Relaxed structures: amorphous In69Sn19Ga12 oxide

A learned potential made each cell by melting and quenching, and DFT then relaxed it at 0 K.

A cell of the glass, with its volume free (Ga5In27O62Sn7), relaxed in r2SCAN+rVV10:
101
Lattice="11.0405 0 0 0 11.0405 0 0 0 11.0405" pbc="T T T"
O 8.208 0.585 0.081
In 4.293 2.145 0.372
O 7.45 4.074 0.395
Sn 8.727 2.483 0.539
In 2.211 9.904 0.476
O 10.625 5.443 0.622
Ga 0.351 7.108 0.705
In 9.511 9.892 0.662
O 10.677 2.465 0.871
O 4.137 4.782 0.855
O 2.316 2.64 1.299
In 3.518 6.934 1.272
In 6.106 8.85 1.394
O 3.899 8.947 1.482
In 0.859 4.163 1.585
O 0.899 8.625 1.584
In 6.015 4.572 1.825
O 5.48 2.55 1.932
O 8.11 8.805 1.896
O 5.552 6.848 2.179
O 1.913 5.973 2.301
O 5.705 10.72 2.285
O 2.085 10.985 2.326
O 8.372 2.263 2.522
O 10.028 10.629 2.641
In 6.621 1.294 3.136
In 1.989 1.877 3.244
In 3.93 10.257 3.269
O 0.336 3.182 3.502
In 0.765 9.642 3.459
O 6.858 4.823 3.643
In 9.76 1.372 3.82
O 3.406 3.862 3.933
In 8.63 9.313 3.861
In 2.658 5.777 4.224
In 6.141 6.682 4.194
O 2.565 8.812 4.151
O 3.593 1.083 4.262
O 7.909 0.145 4.538
O 10.443 8.509 4.571
O 0.57 0.564 4.662
O 6.174 2.266 5.02
O 7.348 8.133 5.006
O 5.146 9.914 5.085
O 4.242 6.774 5.164
Sn 4.16 2.649 5.329
In 7.673 4.062 5.407
O 9.283 2.594 5.503
In 11 3.999 5.452
O 9.401 5.361 5.458
O 1.161 5.765 5.592
In 3.595 8.873 5.915
O 1.995 2.637 6.029
In 10.554 7.016 6.017
In 6.342 0.181 6.15
O 6.673 5.797 6.167
Sn 1.21 0.813 6.552
O 4.396 3.958 6.822
Ga 7.458 7.417 6.75
O 2.508 10.418 6.852
O 4.647 1.404 7.076
In 4.77 6.027 7.161
O 9.108 7.986 7.202
O 10.473 0.571 7.477
In 9.157 2.229 7.639
O 7.347 3.457 7.579
O 10.934 3.625 7.578
O 7.614 0.713 7.721
O 3.552 7.819 7.651
In 2.056 3.548 7.993
O 6.129 7.517 8.002
O 5.4 10.178 8.249
Sn 5.486 2.838 8.251
O 2.849 5.527 8.319
O 0.273 6.541 8.268
O 0.399 8.976 8.328
O 1.808 1.428 8.468
In 3.529 0.086 8.614
Sn 1.899 7.654 8.809
Ga 9.777 7.803 8.945
Ga 10.584 10.468 8.921
O 5.602 4.835 8.997
O 8.965 6.091 9.202
Ga 5.04 8.485 9.21
In 7.584 4.719 9.447
O 8.886 9.801 9.373
O 3.806 3.118 9.502
In 10.659 4.842 9.472
Sn 7.075 10.907 9.488
O 9.154 3.128 9.633
O 3.007 9.226 9.654
O 5.922 1.596 9.832
O 1.355 3.853 10.037
Sn 3.827 5.147 10.001
O 4.587 7.016 10.354
O 6.248 9.332 10.458
In 1.206 1.789 10.622
O 0.258 10.899 10.607
O 3.125 0.621 10.672
O 1.936 6.81 10.68
O 10.2 8.108 10.736

A cell of the glass, with its volume free (Ga4In26O61Sn8), relaxed in r2SCAN+rVV10:
99
Lattice="10.9475 0 0 0 10.9475 0 0 0 10.9475" pbc="T T T"
O 0.051 0.304 0.117
Sn 4.483 1.689 0.139
Ga 8.313 6.75 0.22
O 1.048 5.153 0.283
In 4.935 6.417 0.428
O 2.921 2.968 0.546
O 2.926 0.333 0.648
O 10.575 8.094 0.563
O 2.835 8.429 0.583
O 5.462 4.385 0.945
O 8.844 5.052 0.855
O 10.566 2.883 1.016
O 7.801 2.394 1.218
In 1.358 7.053 1.267
O 7.899 7.81 1.709
O 5.305 9.469 1.664
O 8.964 10.729 1.704
O 5.232 1.505 2.001
In 1.746 3.788 2.073
Sn 3.257 9.832 2.072
In 10.934 0.777 2.186
In 9.106 3.704 2.437
O 2.629 5.722 2.375
In 9.61 8.799 2.386
O 5.297 6.614 2.497
In 7.357 0.916 2.641
O 1.13 10.04 2.569
In 5.642 4.337 2.96
O 1.434 1.967 3.231
O 0.27 7.342 3.168
In 6.416 8.329 3.169
O 10.921 4.312 3.405
O 2.785 8.328 3.365
O 9.53 1.782 3.525
O 3.667 3.492 3.479
O 7.532 4.138 3.759
Sn 3.732 6.64 3.839
O 7.115 10.163 3.794
O 3.787 10.719 3.866
Sn 4.2 1.66 3.961
Ga 1.008 8.929 4.067
O 6.272 1.729 4.386
O 10.075 9.318 4.476
Sn 0.103 2.541 4.69
O 7.697 7.497 4.681
In 0.499 5.831 4.759
O 4.977 5.214 4.857
O 4.976 7.962 4.944
O 2.485 6.24 5.341
In 7.496 3.061 5.621
In 6.338 10.796 5.568
O 1.65 9.354 5.735
O 1.132 3.935 5.769
In 3.233 4.151 5.8
In 6.421 6.385 5.911
O 4.054 2.224 5.977
O 9.534 3 6.041
O 10.082 6.611 6.038
Sn 9.033 8.364 5.971
O 0.844 1.335 6.161
In 3.597 8.943 6.161
O 7.951 9.968 6.566
O 7.349 4.714 6.821
O 4.789 10.474 6.89
O 6.823 1.528 7.035
In 0.65 10.498 7.167
O 7.917 7.305 7.449
In 0.058 2.762 7.588
In 9.122 5.516 7.577
O 10.238 8.998 7.64
O 5.37 6.788 7.659
O 3.203 4.69 7.801
In 4.843 1.435 7.927
In 8.306 0.433 8.001
O 2.98 8.086 7.998
O 10.827 4.681 8.332
Ga 3.683 6.407 8.254
O 10.249 0.893 8.379
Ga 6.672 7.367 8.88
O 1.836 10.389 8.913
O 3.222 1.902 9.175
O 0.858 2.813 9.584
O 8.827 3.224 9.629
In 10.038 8.421 9.561
O 5.643 2.601 9.7
In 2.614 4.065 9.73
O 9.525 6.331 9.685
In 3.499 9.271 9.675
O 4.946 10.898 9.898
O 7.779 0.229 9.964
O 5.316 8.148 10.047
O 7.941 8.411 9.998
Sn 1.617 1.017 10.124
O 3.446 5.973 10.057
O 6.807 5.974 10.204
Sn 10.339 4.423 10.371
In 7.048 3.828 10.628
In 9.225 1.421 10.82
In 6.517 9.764 10.872

A cell of the glass, with its volume free (Ga5In27O62Sn7), relaxed in r2SCAN+rVV10:
101
Lattice="10.9748 0 0 0 10.9748 0 0 0 10.9748" pbc="T T T"
O 9.547 4.3 0.054
O 7.647 7.814 0.241
Sn 9.014 6.266 0.285
O 10.512 1.695 0.403
O 5.397 1.693 0.545
O 4.406 4.843 0.57
In 3.364 1.486 0.75
Sn 0.333 3.567 0.757
In 6.365 3.563 0.78
In 5.708 6.637 0.833
O 8.388 0.143 0.914
O 2.344 8.359 0.986
In 6.948 9.687 1.449
O 2.013 2.806 1.624
O 5.119 8.571 1.723
In 1.299 10.14 1.787
O 1.12 5.322 1.878
Sn 9.331 1.498 2.098
O 10.947 8.476 2.097
O 6.376 5.245 2.193
O 9.187 6.151 2.305
O 7.597 2.769 2.377
In 3.214 4.456 2.363
Sn 1.567 7.257 2.445
O 10.287 3.252 2.541
O 3.037 0.222 2.611
O 10.908 0.333 2.817
O 4.293 2.739 2.895
O 3.373 6.404 2.984
O 8.002 9.207 3.17
O 6.005 10.958 3.165
In 7.936 4.92 3.504
In 4.237 9.64 3.548
In 9.551 7.948 3.555
In 6.023 2.107 3.7
In 0.094 4.655 3.814
O 2.263 8.715 3.858
O 8.821 0.998 4.047
In 2.666 1.888 3.974
O 1.966 3.924 4.233
O 0.341 6.704 4.19
Ga 7.506 10.627 4.273
Ga 4.152 6.698 4.635
O 5.305 8.089 4.582
Ga 10.554 0.154 4.666
O 6.884 3.753 4.908
O 8.231 6.701 4.894
O 4.559 4.93 5.032
O 1.251 0.908 5.148
O 9.522 4.251 5.219
O 10.272 9.331 5.227
O 6.656 1.233 5.516
O 4.046 10.631 5.535
In 1.225 7.978 5.661
O 3.537 2.411 5.924
In 8.387 2.449 5.911
O 7.559 9.84 5.925
In 6.815 7.863 6.033
In 2.751 4.483 6.131
O 2.988 6.786 6.13
Ga 2.392 10.912 6.255
O 9.885 0.973 6.373
Sn 5.837 4.459 6.547
In 9.315 6.082 6.575
In 5.783 10.788 6.807
O 1.49 9.508 6.951
O 5.908 6.323 7.129
O 0.172 6.864 7.119
O 1.13 4.094 7.347
In 9.325 9.783 7.261
In 0.328 2.197 7.428
O 7.386 3.567 7.505
O 8.37 7.867 7.644
O 5.618 8.863 7.569
O 4.272 4.207 7.838
O 1.961 0.934 7.867
In 3.701 2.133 7.999
In 4.045 7.451 8.006
O 9.581 5.098 8.339
O 5.366 1.041 8.38
O 9.706 2.316 8.698
Sn 0.503 5.799 8.829
O 7.806 10.566 8.76
O 2.498 6.297 8.905
O 3.289 9.175 8.958
O 10.493 10.293 8.955
In 1.516 10.107 9.059
In 6.952 8.589 9.245
Sn 8.437 3.784 9.289
In 3.27 4.622 9.833
O 3.269 2.571 9.929
In 9.252 0.66 9.978
Ga 6.204 0.891 10.011
O 5.149 7.42 9.95
O 1.16 4.332 10.092
O 7.507 2.26 10.23
O 10.554 6.944 10.235
O 7.27 5.125 10.43
O 5.896 10.11 10.587
In 3.971 9.086 10.897
O 2.278 10.814 10.96

A cell of the glass, with its volume free (Ga5In27O62Sn7), relaxed in r2SCAN+rVV10:
101
Lattice="10.8778 0 0 0 10.8778 0 0 0 10.8778" pbc="T T T"
In 3.746 9.83 0.038
Ga 6.308 1.276 0.101
In 10.56 7.665 0.08
O 0.066 3.187 0.586
In 9.353 10.67 0.706
In 5.756 4.747 0.767
In 7.186 8.115 0.881
O 2.037 0.322 1.04
O 4.873 0.468 0.988
O 2.497 8.566 1.131
O 5.271 8.768 1.286
In 3.395 1.874 1.637
In 8.917 3.076 1.596
O 10.639 9.251 1.554
Sn 1.01 4.705 1.697
O 10.826 6.372 1.721
O 7.082 1.8 1.782
O 4.629 3.502 2.08
O 7.686 10.088 2.132
O 5.473 6.265 2.238
Ga 1.471 9.766 2.233
O 9.767 1.181 2.317
O 7.297 4.298 2.306
O 8.374 7.24 2.325
In 3.759 7.417 2.3
O 1.95 3.115 2.65
O 2.559 5.71 2.587
In 5.625 10.263 2.824
O 10.26 3.951 3.182
Sn 6.105 2.791 3.286
In 10.231 7.61 3.314
In 7.116 6.127 3.474
O 4.631 1.148 3.565
Sn 8.522 0.241 3.724
O 1.227 8.543 3.7
O 1.675 0.281 3.756
In 0.454 2.146 3.845
O 4.268 8.904 3.788
In 3.215 4.418 4.075
O 9.413 9.297 4.408
O 7.562 2.022 4.48
O 4.986 3.598 4.78
O 6.893 10.413 4.777
O 10.068 0.84 4.943
O 7.467 4.807 5.038
O 6.816 7.578 4.992
In 9.481 4.672 5.132
In 3.171 0.843 5.15
Ga 5.093 8.043 5.178
In 0.487 9.87 5.192
O 2.26 2.704 5.299
O 4.385 6.27 5.285
O 9.938 6.667 5.286
O 1.872 5.298 5.543
O 10.614 3.195 5.942
In 8.094 8.818 6.013
In 6.617 1.179 6.244
In 5.796 4.818 6.263
In 2.701 7.036 6.375
O 1.15 8.376 6.596
O 1.357 0.342 6.684
O 4.552 0.737 6.65
O 4.201 8.677 6.66
Sn 1.449 3.806 6.84
In 10.277 1.33 7.034
O 9.8 10.007 7.236
O 5.97 3.019 7.415
O 6.786 9.958 7.396
In 10.54 7.122 7.456
O 8.279 1.433 7.586
O 8.544 7.641 7.729
O 6.202 6.052 7.865
O 3.088 3.93 8.045
O 8.719 4.601 8.002
O 0.643 5.312 8.001
Sn 4.789 10.087 7.988
In 1.066 9.839 8.344
O 3.189 6.707 8.38
O 0.397 2.72 8.528
In 7.586 2.969 8.817
Ga 7.956 6.197 8.784
In 8.365 10.212 8.773
In 4.373 2.476 8.864
O 2.99 10.351 9.014
O 5.437 0.72 9.23
Sn 5.017 6.846 9.235
O 0.566 8.054 9.181
Ga 2.593 5.231 9.37
Sn 10.346 4.391 9.547
O 5.165 8.779 9.511
O 10.703 0.14 9.775
O 9.51 6.194 9.898
O 7.96 0.751 10.296
O 5.954 3.076 10.28
In 1.116 1.636 10.376
O 6.745 6.455 10.365
O 2.981 2.512 10.468
O 8.686 3.59 10.453
O 4.144 5.511 10.455
O 8.655 8.912 10.472
O 1.222 5.208 10.55

A cell of the glass, with its volume free (Ga4In26O61Sn8), relaxed in r2SCAN+rVV10:
99
Lattice="10.7946 0 0 0 10.7946 0 0 0 10.7946" pbc="T T T"
O 3.643 3.909 0.016
O 8.386 2.354 0.053
O 0.024 10.026 0.147
O 5.811 1.217 0.199
Sn 10.155 3.241 0.166
O 2.952 0.119 0.274
In 2.569 5.743 0.311
O 7.56 8.321 0.494
Sn 8.523 6.41 0.56
O 0.66 1.72 0.921
O 4.552 6.464 0.939
O 0.943 4.289 1.041
In 0.737 8.212 0.976
In 5.407 4.326 1.132
O 5.141 9.461 1.133
O 8.353 10.737 1.074
Ga 7.26 1.591 1.397
In 2.434 2.831 1.636
O 9.292 4.689 1.578
O 6.918 5.893 1.826
Ga 6.944 9.687 1.762
O 1.574 6.588 1.99
In 10.449 0.141 2.079
O 9.781 7.156 2.144
In 3.282 10.075 2.134
O 6.715 3.179 2.203
Ga 0.131 5.467 2.389
O 3.599 4.447 2.521
O 1.306 9.518 2.591
O 3.363 1.256 2.659
In 5.311 7.075 2.806
O 6.754 0.503 3.013
O 9.759 1.883 3.183
In 7.979 4.489 3.29
O 6.735 8.578 3.299
O 4.007 8.771 3.635
In 8.761 8.005 3.711
O 9.274 10.032 3.655
O 1.781 3.149 3.953
O 10.226 4.708 3.997
Sn 8.28 0.898 4.384
Sn 3.257 4.753 4.524
O 4.728 6.149 4.538
O 7.843 6.222 4.489
In 3.362 1.712 4.612
Sn 10.749 2.808 4.727
O 1.742 6.225 4.686
In 2.243 8.289 4.746
O 7.847 2.927 4.787
O 4.695 3.29 4.782
In 5.617 9.661 4.821
O 9.809 7.753 5.507
O 1.101 9.757 5.556
O 4.297 0.2 5.698
O 9.831 1.296 5.781
In 10.789 5.86 5.784
O 7.17 10.785 5.791
In 6.332 3.406 6.107
O 6.249 8.219 6.34
O 2.221 1.849 6.381
O 0.173 3.852 6.422
In 7.917 6.949 6.5
O 3.457 8.104 6.47
In 4.774 6.535 6.636
O 3.235 4.823 6.658
Sn 10.561 9.173 6.855
O 6.529 5.319 7.077
O 9.287 5.7 7.396
Sn 3.697 1.007 7.485
O 5.037 2.735 7.584
O 0.793 7.557 7.569
In 6.847 9.819 7.676
In 9.496 1.565 7.827
O 7.914 3.033 7.811
In 1.643 3.432 7.799
O 8.733 8.703 7.813
O 10.724 10.6 8.265
O 5.423 0.492 8.434
In 2.742 8.089 8.39
Ga 7.796 4.786 8.647
O 2.947 10.214 8.596
In 4.28 4.255 8.79
O 4.323 6.404 8.777
O 8.05 0.339 8.856
In 10.705 6.18 8.912
O 2.81 2.097 8.983
O 0.077 2.43 9.143
O 1.657 5.089 9.129
O 5.521 8.952 9.168
In 6.719 2.058 9.288
O 7.48 6.423 9.56
In 1.329 0.603 9.777
O 6.218 4.096 9.805
O 9.384 4.789 9.858
In 8.991 9.551 10.003
In 5.715 7.253 10.219
Sn 4.67 10.491 10.179
O 2.225 7.72 10.344
O 10.004 7.491 10.356
